Relaxed structures: Cmce Ba5Sb4(001) on Pmn21 Te2SO7(010)

1 cell of Ba5Sb4(001) on 2 of Te2SO7(010), with [010] along [001]; the film is strained by +1.5% and −0.9% in the plane and −0.2% along its normal. The learned potential PET-MAD placed the film on the substrate, for up to three pairs of terminations. DFT then relaxed up to 6 Å on each side of the interface, with the rest of the substrate held and the rest of the film rigid, and the same atoms of each slab alone.

The strained slab of Cmce Ba5Sb4(001) alone (25 Ba and 20 Sb atoms), relaxed in r2SCAN+rVV10:
45
Lattice="-9.1958 0 0 -4.5979 -8.8242 0 0 0 34.56" pbc="T T F"
Ba -7.388 -6.12 6.933
Ba -2.789 -2.71 6.929
Sb -5.066 -0.002 7.382
Sb -4.324 -5.402 8.149
Sb -8.926 -3.429 8.149
Ba -8.586 -0.004 8.103
Sb -2.946 -0.006 9.316
Ba -10.411 -6.238 9.737
Ba -5.812 -2.595 9.737
Ba -5.695 -6.295 11.267
Ba -10.292 -2.541 11.267
Sb -7.688 -0.007 11.699
Sb -8.704 -5.324 12.737
Sb -4.109 -3.515 12.731
Ba -4.109 -0.007 12.732
Sb -0.529 -0.003 13.765
Ba -11.724 -6.256 14.237
Ba -7.127 -2.581 14.237
Ba -7.123 -6.257 15.773
Ba -2.526 -2.583 15.768
Sb -5.122 -0.007 16.245
Sb -4.105 -5.32 17.274
Sb -8.703 -3.52 17.28
Ba -8.701 -0.008 17.278
Sb -3.084 -0.012 18.311
Ba -10.282 -6.256 18.782
Ba -5.683 -2.585 18.783
Ba -5.686 -6.255 20.318
Ba -10.281 -2.583 20.324
Sb -7.688 -0.007 20.791
Sb -8.704 -5.324 21.828
Sb -4.109 -3.515 21.822
Ba -4.109 -0.007 21.823
Sb -0.529 -0.003 22.857
Ba -11.704 -6.297 23.285
Ba -7.106 -2.541 23.285
Ba -7.008 -6.254 24.811
Ba -2.413 -2.584 24.806
Sb -5.225 -0.003 25.239
Sb -3.892 -5.395 26.382
Sb -8.493 -3.433 26.389
Ba -8.837 -0.002 26.415
Sb -3.148 -0.007 27.242
Ba -10.033 -6.112 27.631
Ba -5.439 -2.715 27.636
